Relaxed structures: Fm-3m DyH2(111) on P63/mmc Hf(0001)

3 cells of DyH2(111) on 4 of Hf(0001), with [11-2] along [11-20]; the film is strained by +0.6% and +0.6% in the plane and +0.0% along its normal. The learned potential PET-MAD placed the film on the substrate, for up to three pairs of terminations. DFT then relaxed up to 6 Å on each side of the interface, with the rest of the substrate held and the rest of the film rigid, and the same atoms of each slab alone.

The interface (12 Dy, 24 H and 20 Hf atoms), relaxed in r2SCAN+rVV10:
56
Lattice="6.3655 0 0 -3.1827 5.5126 0 0 0 35.84" pbc="T T F"
Hf 1.588 0.919 6.524
Hf 4.771 0.919 6.524
Hf -0.003 3.675 6.524
Hf 3.179 3.675 6.524
Hf -0.001 1.836 8.944
Hf 3.182 1.836 8.944
Hf -1.592 4.593 8.944
Hf 1.591 4.593 8.944
Hf 1.591 0.919 11.507
Hf 4.774 0.919 11.507
Hf 0 3.675 11.507
Hf 3.183 3.675 11.507
Hf -0.002 1.85 14
Hf 3.163 1.858 14.065
Hf -1.595 4.583 14.067
Hf 1.599 4.611 14.06
Hf 1.517 0.867 16.468
Hf 4.756 1.026 16.462
Hf 0.089 3.651 16.472
Hf 3.165 3.689 16.595
H -0.004 1.853 17.846
H 3.14 0.024 17.955
H 3.157 3.708 18.656
Dy 2.135 1.917 19.355
Dy -1.148 3.728 19.362
Dy 2.107 5.493 19.355
H 1.032 0.067 20.038
H 4.236 1.859 20.04
H 1.004 3.705 20.038
H 5.274 0.044 21.57
H 2.087 1.889 21.571
H -1.099 3.721 21.573
Dy 1.03 0.052 22.277
Dy 4.209 1.879 22.277
Dy 1.023 3.725 22.276
H 3.147 0.048 23.038
H -0.036 1.886 23.034
H 3.147 3.722 23.036
H 1.026 0.053 24.515
H 4.208 1.89 24.515
H 1.026 3.728 24.515
Dy 3.148 0.052 25.256
Dy -0.035 1.889 25.256
Dy 3.148 3.727 25.256
H 5.269 0.053 26.025
H 2.086 1.891 26.025
H -1.097 3.728 26.025
H 3.148 0.051 27.548
H -0.034 1.889 27.548
H 3.149 3.726 27.548
Dy 5.273 0.051 28.215
Dy 2.09 1.889 28.215
Dy -1.093 3.726 28.215
H 1.026 0.055 29.138
H 4.209 1.893 29.138
H 1.026 3.73 29.138

The strained slab of Fm-3m DyH2(111) alone (12 Dy and 24 H atoms), relaxed in r2SCAN+rVV10:
36
Lattice="6.3655 0 0 -3.1827 5.5126 0 0 0 24" pbc="T T F"
H 3.127 0.087 6.705
H -0.056 1.924 6.705
H 3.127 3.762 6.705
Dy 5.249 0.087 7.644
Dy 2.066 1.924 7.644
Dy -1.117 3.762 7.644
H 1.005 0.087 8.252
H 4.188 1.925 8.252
H 1.005 3.762 8.252
H 5.249 0.087 9.79
H 2.067 1.925 9.79
H -1.116 3.762 9.79
Dy 1.005 0.086 10.518
Dy 4.188 1.924 10.518
Dy 1.005 3.761 10.518
H 3.127 0.086 11.281
H -0.056 1.923 11.281
H 3.127 3.761 11.281
H 1.007 0.089 12.753
H 4.19 1.927 12.753
H 1.007 3.764 12.753
Dy 3.129 0.088 13.494
Dy -0.053 1.926 13.494
Dy 3.129 3.763 13.494
H 5.25 0.09 14.263
H 2.068 1.927 14.263
H -1.115 3.765 14.263
H 3.13 0.088 15.786
H -0.053 1.925 15.786
H 3.13 3.763 15.786
Dy 5.254 0.088 16.453
Dy 2.071 1.925 16.453
Dy -1.111 3.763 16.453
H 1.007 0.092 17.376
H 4.19 1.929 17.376
H 1.007 3.767 17.376
